Relaxed crystal structures

Ni12Ge12H (Amm2), no spin, relaxed in r2SCAN:
{"group": "Amm2", "cell": {"a": 9.749, "b": 10.949, "c": 6.258}, "sites": [["Ni", "4c", 0.1265, 0, 0], ["Ni", "4c", 0.3752, 0, 0.0012], ["Ni", "8f", 0.1263, 0.1642, 0.5019], ["Ni", "8f", 0.3755, 0.1679, 0.4988], ["Ge", "2a", 0, 0, 0.3356], ["Ge", "2b", 0.5, 0, 0.3366], ["Ge", "4c", 0.2559, 0, 0.6639], ["Ge", "4d", 0, 0.1797, 0.8285], ["Ge", "4e", 0.5, 0.1657, 0.8341], ["Ge", "8f", 0.2504, 0.1669, 0.1652], ["H", "2a", 0, 0, 0.8428]]}

Ni9ZnGa8 (P-31m), relaxed in r2SCAN:
{"group": "P-31m", "cell": {"a": 7.045, "c": 4.981}, "sites": [["Zn", "1a", 0, 0, 0], ["Ga", "2c", "1/3", "2/3", 0], ["Ga", "6k", 0.3283, 0, 0.3285], ["Ni", "1b", 0, 0, 0.5], ["Ni", "2d", "1/3", "2/3", 0.5], ["Ni", "6k", 0.3406, 0, 0.8278]]}

Ni4CuZnSi7 (Imma), relaxed in r2SCAN:
{"group": "Imma", "cell": {"a": 7.581, "b": 7.569, "c": 11.507}, "sites": [["Cu", "4a", 0, 0, 0], ["Zn", "4e", 0, 0.25, 0.6132], ["Si", "4e", 0, 0.25, 0.1435], ["Si", "4e", 0, 0.25, 0.852], ["Si", "4e", 0, 0.25, 0.3877], ["Si", "16j", 0.2526, 0.9981, 0.1309], ["Ni", "8h", 0, 0.0083, 0.2572], ["Ni", "8i", 0.2287, 0.25, 0.0032]]}

Ni8Zn2Si14H (Imm2), no spin, relaxed in r2SCAN:
{"group": "Imm2", "cell": {"a": 7.529, "b": 7.637, "c": 11.004}, "sites": [["Zn", "2a", 0, 0, 0.972], ["H", "2a", 0, 0, 0.1256], ["Si", "2a", 0, 0, 0.275], ["Si", "2a", 0, 0, 0.509], ["Si", "2a", 0, 0, 0.7475], ["Zn", "2b", 0, 0.5, 0.2581], ["Si", "2b", 0, 0.5, 0.5044], ["Si", "2b", 0, 0.5, 0.7424], ["Si", "2b", 0, 0.5, 0.0014], ["Si", "8e", 0.2427, 0.2505, 0.0018], ["Si", "8e", 0.2437, 0.2514, 0.2514], ["Ni", "4c", 0.2411, 0, 0.1288], ["Ni", "4c", 0.2474, 0, 0.6243], ["Ni", "4d", 0, 0.2445, 0.3881], ["Ni", "4d", 0, 0.2653, 0.866]]}

Ni8Zn3Si13 (R-3), relaxed in r2SCAN:
{"group": "R-3", "cell": {"a": 15.3, "c": 9.33}, "sites": [["Zn", "18f", 0.2514, 0.2478, 0.2489], ["Si", "18f", 0.2525, 0.2528, 0.7446], ["Si", "18f", 0.8344, 0.9178, 0.9138], ["Si", "18f", 0.8316, 0.9196, 0.4159], ["Si", "18f", 0.6669, 0.8367, 0.0834], ["Si", "6c", 0, 0, 0.2506], ["Ni", "3a", 0, 0, 0], ["Ni", "9e", 0.5, 0, 0], ["Ni", "18f", 0.9126, 0.8368, 0.3369], ["Ni", "18f", 0.2465, 0.242, -0.0088]]}

Ni5Be4Zn (R-3m), relaxed in r2SCAN:
{"group": "R-3m", "cell": {"a": 3.737, "c": 23.17}, "sites": [["Zn", "3a", 0, 0, 0], ["Ni", "6c", 0, 0, 0.1039], ["Be", "6c", 0, 0, 0.1988], ["Ni", "6c", 0, 0, 0.2937], ["Be", "6c", 0, 0, 0.4024], ["Ni", "3b", 0, 0, 0.5]]}

Ni8CdZn2Si13 (F-43m), relaxed in r2SCAN:
{"group": "F-43m", "cell": {"a": 10.886}, "sites": [["Cd", "4a", 0, 0, 0], ["Zn", "4b", 0.5, 0.5, 0.5], ["Zn", "4c", 0.25, 0.25, 0.25], ["Si", "4d", 0.75, 0.75, 0.75], ["Si", "24f", 0.2547, 0, 0], ["Si", "24g", 0.0007, 0.25, 0.25], ["Ni", "16e", 0.1282, 0.1282, 0.1282], ["Ni", "16e", 0.6289, 0.6289, 0.6289]]}

Ni3ZnSi4As (C2/c), relaxed in r2SCAN:
{"group": "C2/c", "cell": {"a": 12.377, "b": 5.373, "c": 7.807, "beta": 109.35}, "sites": [["Zn", "4e", 0, 0.2635, 0.25], ["As", "4e", 0, 0.755, 0.25], ["Si", "8f", 0.1659, 0.2579, 0.095], ["Si", "8f", 0.1683, 0.7501, 0.0767], ["Ni", "4a", 0, 0, 0], ["Ni", "8f", 0.1757, 0.4849, 0.8408]]}
